Relaxed point defects in LiBiSe2 (R-3m)

Each is one defect in a periodic cell, named by the atoms that it adds and removes. Nearby atoms may have rearranged, and its site needn't be the most stable one. Unless it was free, the lattice is the bulk crystal's, which may come from another functional.

One Bi vacancy (Bi15Li16Se32), relaxed in r2SCAN+rVV10:
63
Lattice="8.192 -4.7296 -6.5667 0 9.4593 -6.5667 16.384 9.4593 -6.5667" pbc="T T T"
Se 18.399 10.618 -14.751
Se 12.255 7.049 -14.663
Se 20.424 7.101 -14.709
Se 16.392 14.194 -14.676
Se 14.185 10.805 -14.546
Li 20.215 11.666 -13.32
Li 22.496 8.248 -13.16
Li 14.336 8.312 -13.186
Li 16.431 11.814 -13.125
Li 18.429 15.352 -13.122
Li 18.551 8.349 -13.046
Se 14.341 5.977 -11.658
Se 18.383 5.977 -11.671
Se 10.223 5.872 -11.583
Se 22.507 5.894 -11.59
Se 16.358 9.448 -11.641
Se 20.455 9.428 -11.609
Se 12.227 9.474 -11.596
Se 14.404 13.022 -11.573
Se 18.476 12.986 -11.566
Se 16.4 16.536 -11.576
Bi 10.234 10.751 -10.007
Bi 18.34 3.388 -9.85
Bi 20.427 7.002 -9.85
Bi 16.373 7.062 -9.896
Bi 18.409 10.648 -9.865
Bi 14.324 10.65 -9.882
Bi 12.184 14.187 -9.879
Bi 16.378 14.192 -9.857
Bi 6.121 3.521 -9.804
Bi 10.254 3.541 -9.818
Bi 14.386 3.456 -9.821
Bi 8.209 7.078 -9.835
Bi 12.294 7.091 -9.843
Bi 12.385 0.049 -9.693
Se 7.921 12.491 -8.832
Se 8.165 -2.4 -8.117
Se 10.283 1.138 -8.104
Se 8.195 4.702 -8.059
Se 12.267 4.797 -8.127
Se 2.043 8.249 -8.11
Se 6.129 8.239 -8.092
Se 10.2 8.305 -8.134
Se 14.313 8.282 -8.124
Se 6.197 1.219 -8.042
Se 4.177 4.72 -8.029
Li 6.147 6.051 -6.654
Li 10.21 -1.235 -6.567
Li 12.311 2.405 -6.567
Li 10.207 5.948 -6.575
Li 14.332 5.906 -6.567
Li 12.273 9.447 -6.579
Li 16.369 9.433 -6.567
Li 8.222 2.382 -6.514
Li 4.087 9.417 -6.54
Li 8.188 9.151 -6.381
Se 10.457 3.498 -5.155
Se 8.169 -0.051 -5.037
Se 4.13 7.049 -4.992
Se 12.288 7.104 -5.024
Se 8.188 7.054 -4.949
Se 6.857 3.646 -4.301
Bi 6.075 1.062 -3.283
